Relaxed surfaces of CuSb2 (Fm-3m)

Miller indices refer to the conventional cell with roughly a = 6.4 Å. A slab's termination, or an adsorbate's site, needn't be the most stable one. Unless it was free, the lattice is the bulk crystal's, which may come from another functional.

A (311) slab (16 Cu and 32 Sb atoms), relaxed in r2SCAN+rVV10 with the first 22 atoms held:
48
Lattice="7.9937 0 0 2.6646 8.8374 0 0 0 30.0233" pbc="T T F"
Sb 6.661 2.812 11.568
Sb 7.994 7.231 11.568
Sb 0 0 12.552
Sb 1.332 4.419 12.552
Cu 5.329 0.803 13.044
Cu 6.661 5.222 13.044
Sb 2.665 1.607 13.536
Sb 3.997 6.025 13.536
Sb 5.329 3.214 14.52
Sb 6.661 7.632 14.52
Cu 2.665 4.017 15.012
Cu 3.997 8.436 15.012
Sb 6.661 0.402 15.504
Sb 7.994 4.82 15.504
Sb 1.332 2.008 16.488
Sb 2.665 6.427 16.488
Cu 6.661 2.812 16.98
Cu 7.994 7.231 16.98
Sb 3.997 3.615 17.472
Sb 5.329 8.034 17.472
Sb 5.329 0.803 18.456
Sb 6.661 5.222 18.456
Sb 5.855 5.343 7.743
Sb 4.644 0.851 7.781
Sb 7.885 3.377 7.905
Sb 9.036 7.407 8.586
Cu 7.017 1.143 8.865
Cu 5.451 3.112 9.244
Cu 6.433 7.543 9.302
Sb 2.148 4.065 9.585
Sb 3.714 8.522 9.632
Sb 3.834 1.281 10.556
Sb 5.23 5.52 10.611
Cu 1.303 1.984 11.112
Cu 2.689 6.395 11.07
Cu 2.694 1.631 18.912
Cu 3.972 6.058 18.953
Sb 9.426 6.933 19.412
Sb 8.157 2.334 19.467
Sb 2.948 3.931 20.391
Sb 4.513 8.388 20.438
Cu 8.222 4.91 20.722
Cu 6.54 0.503 20.779
Cu 4.974 2.472 21.158
Sb 5.619 5.045 21.437
Sb 4.106 0.238 22.118
Sb 7.347 2.764 22.242
Sb 8.8 7.11 22.28

A (311) slab (8 Cu and 16 Sb atoms), relaxed in r2SCAN+rVV10 with the first 10 atoms held:
24
Lattice="4.6152 0 0 -2.3076 7.6534 0 0 0 29.5313" pbc="T T F"
Sb 2.308 3.479 12.06
Cu 2.308 0.696 12.552
Sb 0 5.566 13.044
Sb 0 0 14.028
Cu 2.308 4.87 14.52
Sb 2.308 2.087 15.012
Sb 0 4.175 15.996
Cu 0 1.392 16.488
Sb 2.308 6.262 16.98
Sb 2.308 0.696 17.964
Sb 0 7.561 7.311
Sb 0 1.756 7.811
Sb 2.308 4.323 8.884
Cu 2.308 7.008 8.991
Cu 0 3.468 9.93
Sb 0 6.22 10.039
Sb 0 1.079 11.037
Cu 0 5.456 18.464
Sb 0 2.758 18.976
Sb 2.308 4.982 19.967
Cu 2.308 2.329 20.424
Sb 0 7.243 20.759
Cu 2.308 7.057 21.562
Sb 0 1.967 21.866

A (100) slab (10 Cu and 20 Sb atoms), relaxed in r2SCAN+rVV10:
30
Lattice="6.5268 0 0 0 6.5268 0 0 0 30.5971" pbc="T T F"
Cu 0 0 8.144
Sb 1.714 1.715 8.852
Sb 4.813 1.715 8.852
Sb 1.714 4.812 8.852
Sb 4.813 4.812 8.852
Cu 0 3.263 10.45
Cu 3.263 0 10.452
Sb 1.622 1.623 12.005
Sb 4.905 1.623 12.005
Sb 1.622 4.904 12.005
Sb 4.905 4.904 12.005
Cu 3.263 3.263 13.72
Cu 0 0 13.777
Sb 1.64 1.632 15.299
Sb 4.887 1.632 15.299
Sb 1.64 4.895 15.299
Sb 4.887 4.895 15.299
Cu 0 3.263 16.82
Cu 3.263 0 16.877
Sb 1.622 1.64 18.593
Sb 4.905 1.64 18.593
Sb 1.622 4.887 18.593
Sb 4.905 4.887 18.593
Cu 0 0 20.147
Cu 3.263 3.263 20.146
Sb 1.714 1.549 21.745
Sb 4.813 1.549 21.745
Sb 1.714 4.978 21.745
Sb 4.813 4.978 21.745
Cu 0 3.263 22.453

A (210) slab (20 Cu and 40 Sb atoms), relaxed in r2SCAN+rVV10 with the first 26 atoms held:
60
Lattice="7.9937 0 0 -2.6646 11.9163 0 0 0 28.8745" pbc="T T F"
Cu 3.997 5.362 11.518
Cu -1.332 11.321 11.518
Sb 0 1.787 12.248
Sb 1.332 4.767 12.248
Sb 2.665 7.746 12.248
Sb 3.997 10.725 12.248
Cu 5.329 1.192 12.978
Cu 0 7.15 12.978
Sb 2.665 0.596 13.708
Sb 3.997 3.575 13.708
Sb 5.329 6.554 13.708
Sb -1.332 9.533 13.708
Cu 1.332 2.979 14.437
Cu 3.997 8.937 14.437
Sb 6.661 2.383 15.167
Sb 0 5.362 15.167
Sb 1.332 8.341 15.167
Sb 2.665 11.321 15.167
Cu 5.329 4.767 15.897
Cu 0 10.725 15.897
Sb 1.332 1.192 16.626
Sb 2.665 4.171 16.626
Sb 3.997 7.15 16.626
Sb 5.329 10.129 16.626
Cu 6.661 0.596 17.356
Cu 1.332 6.554 17.356
Sb 4.698 0.061 7.72
Sb 6.043 2.742 7.811
Sb -0.117 5.825 7.893
Sb 1.126 8.45 7.973
Cu 7.145 0.464 8.28
Cu 3.627 2.233 8.771
Cu -1.43 7.936 8.91
Sb 3.877 7.299 9.144
Sb 2.316 4.498 9.224
Sb 5.202 10.166 9.334
Sb 1.199 1.498 9.375
Cu -0.185 3.738 10.066
Cu 2.688 9.452 10.163
Sb 4.014 0.016 10.62
Sb 5.254 3.09 10.733
Sb 6.562 6.042 10.766
Sb 0.057 9.033 10.818
Sb 5.272 2.884 18.057
Sb -1.233 5.874 18.108
Sb 0.075 8.826 18.142
Sb 1.315 11.9 18.255
Cu 2.641 2.464 18.711
Cu 5.514 8.178 18.809
Sb 0.127 1.75 19.54
Sb 4.13 10.418 19.499
Sb 1.452 4.617 19.73
Sb 3.014 7.418 19.651
Cu 6.759 3.981 19.965
Cu 1.702 9.684 20.103
Cu -1.816 11.452 20.594
Sb 4.203 3.466 20.902
Sb 5.446 6.092 20.981
Sb -0.714 9.174 21.063
Sb 0.631 11.855 21.155

A (211) slab (20 Cu and 40 Sb atoms), relaxed in r2SCAN+rVV10 with the first 18 atoms held:
60
Lattice="9.2303 0 0 4.6152 11.3048 0 0 0 27.6029" pbc="T T F"
Sb 4.615 0.942 12.469
Sb 9.23 0.942 12.469
Cu 4.615 3.768 12.469
Cu 9.23 3.768 12.469
Sb 4.615 6.594 12.469
Sb 9.23 6.594 12.469
Sb 2.308 4.71 13.801
Sb 6.923 4.71 13.801
Cu 6.923 7.537 13.801
Cu 11.538 7.537 13.801
Sb 6.923 10.363 13.801
Sb 11.538 10.363 13.801
Cu 0 0 15.134
Cu 4.615 0 15.134
Sb 4.615 2.826 15.134
Sb 9.23 2.826 15.134
Sb 4.615 8.479 15.134
Sb 9.23 8.479 15.134
Sb 9.23 3.224 7.355
Sb 4.615 8.437 7.526
Sb 6.877 6.638 8.319
Sb 11.583 6.638 8.319
Cu 9.23 0.886 8.401
Sb 2.487 1.271 8.534
Sb 6.743 1.271 8.534
Cu 2.238 3.962 8.757
Cu 6.992 3.962 8.757
Cu 9.23 7.511 9.453
Sb 9.23 10.219 9.465
Sb 4.615 4.628 9.764
Sb 9.23 4.804 9.919
Cu 4.615 7.273 9.904
Sb 4.615 10.19 9.933
Sb 7.078 8.363 11.033
Sb 11.383 8.363 11.033
Cu 7.231 11.054 11.069
Cu 11.229 11.054 11.069
Sb 2.295 2.67 11.163
Sb 6.935 2.67 11.163
Sb 2.32 1.099 16.44
Sb 6.91 1.099 16.44
Cu 1.999 4.019 16.534
Cu 7.231 4.019 16.534
Sb 7.078 6.71 16.57
Sb 11.383 6.71 16.57
Sb 4.615 4.883 17.669
Cu 4.615 7.8 17.699
Sb 9.23 10.269 17.684
Sb 4.615 10.446 17.839
Sb 9.23 4.854 18.138
Cu 9.23 7.563 18.15
Cu 6.992 11.111 18.846
Cu 11.468 11.111 18.846
Sb 2.128 2.498 19.068
Sb 7.102 2.498 19.068
Cu 4.615 2.882 19.202
Sb 6.877 8.435 19.284
Sb 11.583 8.435 19.284
Sb 4.615 6.636 20.077
Sb 4.615 0.544 20.248

A (111) slab (4 Cu and 8 Sb atoms), relaxed in r2SCAN+rVV10:
12
Lattice="4.6152 0 0 -2.3076 3.9969 0 0 0 27.469" pbc="T T F"
Sb 2.308 1.332 7.142
Cu 0 0 8.141
Sb 0 2.665 8.922
Sb 0 0 10.915
Cu 0 2.665 11.805
Sb 2.308 1.332 12.798
Sb 0 2.665 14.671
Cu 2.308 1.332 15.664
Sb 0 0 16.553
Sb 2.308 1.332 18.547
Cu 0 0 19.328
Sb 0 2.665 20.327
